Relaxed surfaces of TlRuI3 (Pnma)

Miller indices refer to the conventional cell with roughly a = 9.6 Å, b = 4.0 Å, c = 15.6 Å. A slab's termination, or an adsorbate's site, needn't be the most stable one. Unless it was free, the lattice is the bulk crystal's, which may come from another functional.

A (101) slab (24 I, 8 Ru and 8 Tl atoms), relaxed in r2SCAN+rVV10 with the first 20 atoms held:
40
Lattice="4.0932 0 0 0 18.57 0 0 0 30.5662" pbc="T T F"
I 3.07 17.198 11.847
I 1.023 13.462 11.862
I 1.023 8.063 12.098
Ru 1.023 10.748 12.067
Ru 1.023 0.067 12.899
Tl 1.023 4.431 13.255
I 3.07 10.875 13.844
I 3.07 1.57 13.856
Tl 3.07 14.453 14.491
I 1.023 17.166 15.189
I 3.07 6.272 15.378
Tl 1.023 8.986 16.075
I 1.023 3.298 16.71
I 1.023 12.564 16.722
Tl 3.07 0.438 17.311
Ru 3.07 4.802 17.668
Ru 3.07 12.691 18.5
I 3.07 15.376 18.468
I 1.023 6.241 18.719
I 3.07 9.977 18.704
I 3.07 1.62 7.351
Tl 1.023 4.227 7.873
I 1.023 17.11 8.42
I 1.023 7.793 8.521
Tl 3.07 14.504 9.436
Ru 3.07 -0.001 9.51
Ru 3.07 7.828 10.327
I 3.07 10.505 10.301
I 3.07 5.108 10.518
I 1.023 1.385 10.585
I 3.07 3.484 19.981
I 1.023 18.331 20.048
Ru 1.023 15.611 20.24
I 1.023 12.934 20.265
Ru 1.023 4.87 21.056
Tl 1.023 8.935 21.13
I 3.07 15.646 22.046
I 3.07 6.329 22.146
Tl 3.07 0.642 22.693
I 1.023 3.249 23.215

A (203) slab (36 I, 12 Ru and 12 Tl atoms), relaxed in r2SCAN+rVV10 with the first 36 atoms held:
60
Lattice="4.0932 0 0 0 42.7954 0 0 0 29.876" pbc="T T F"
I 3.07 34.709 12.05
I 3.07 41.572 12.291
Tl 1.023 4.742 12.566
I 1.023 22.518 12.63
Ru 3.07 32.08 12.594
Ru 1.023 0.39 13.049
I 1.023 37.908 13.019
Ru 3.07 24.176 13.283
I 3.07 29.455 13.312
I 3.07 2.049 13.702
Ru 1.023 35.283 13.738
Tl 3.07 19.825 13.765
I 1.023 25.79 14.041
I 3.07 6.954 14.298
I 1.023 32.653 14.281
I 1.023 13.387 14.417
Tl 1.023 9.751 14.465
Tl 3.07 39.382 15.411
I 3.07 35.746 15.459
I 3.07 16.48 15.594
I 1.023 42.179 15.578
I 3.07 23.344 15.835
Ru 3.07 13.851 16.138
Tl 1.023 29.309 16.11
I 1.023 4.289 16.174
I 1.023 19.679 16.564
Ru 1.023 24.957 16.593
Ru 3.07 5.948 16.827
I 3.07 11.226 16.857
I 3.07 26.615 17.246
Tl 3.07 1.596 17.31
Ru 1.023 17.054 17.282
I 1.023 7.561 17.585
I 1.023 14.424 17.826
Tl 1.023 34.318 18.009
I 1.023 37.954 17.961
I 3.07 0.914 7.364
I 1.023 40.88 8.866
Ru 3.07 42.476 9.718
Tl 3.07 38.62 10.379
I 1.023 1.249 10.526
I 3.07 25.274 10.803
I 1.023 31.67 10.834
Tl 1.023 27.9 10.877
I 3.07 17.467 19.044
Tl 3.07 21.225 18.995
I 1.023 23.859 19.073
I 3.07 40.994 19.186
I 3.07 5.074 19.336
Tl 1.023 10.623 19.465
Ru 3.07 38.347 19.661
I 1.023 1.385 20.145
Ru 1.023 6.631 20.14
I 3.07 35.665 20.198
Ru 1.023 41.532 20.866
I 3.07 8.257 20.96
I 1.023 38.895 21.373
I 1.023 5.406 22.535
Tl 3.07 2.677 22.561
I 3.07 41.903 22.641

A (100) slab (24 I, 8 Ru and 8 Tl atoms), relaxed in r2SCAN+rVV10 with the first 26 atoms held:
40
Lattice="4.0932 0 0 0 15.9509 0 0 0 34.8547" pbc="T T F"
Ru 1.023 8.788 11.79
I 1.023 0.011 11.964
I 3.07 3.248 12.342
I 1.023 11.224 13.004
I 3.07 7.987 13.382
Ru 3.07 0.812 13.556
Tl 1.023 5.222 14.331
I 3.07 14.441 14.904
I 1.023 1.51 15.197
Tl 3.07 10.729 15.77
Ru 1.023 15.139 16.544
I 1.023 7.964 16.719
I 3.07 4.727 17.096
I 1.023 12.703 17.758
I 3.07 15.94 18.136
Ru 3.07 7.163 18.31
Tl 1.023 2.753 19.085
I 3.07 9.485 19.658
I 1.023 6.466 19.951
Tl 3.07 13.198 20.524
Ru 1.023 8.788 21.299
I 1.023 0.011 21.473
I 3.07 3.248 21.851
I 1.023 11.224 22.513
I 3.07 7.987 22.89
Ru 3.07 0.812 23.065
I 1.023 7.944 7.232
I 3.07 4.689 7.707
Ru 3.07 7.131 8.837
Tl 1.023 2.845 9.405
I 3.07 9.48 10.137
I 1.023 6.467 10.479
Tl 3.07 13.131 11.301
Tl 1.023 5.156 23.554
I 3.07 14.442 24.376
I 1.023 1.504 24.717
Tl 3.07 10.82 25.45
Ru 1.023 15.107 26.017
I 1.023 12.664 27.148
I 3.07 15.919 27.622
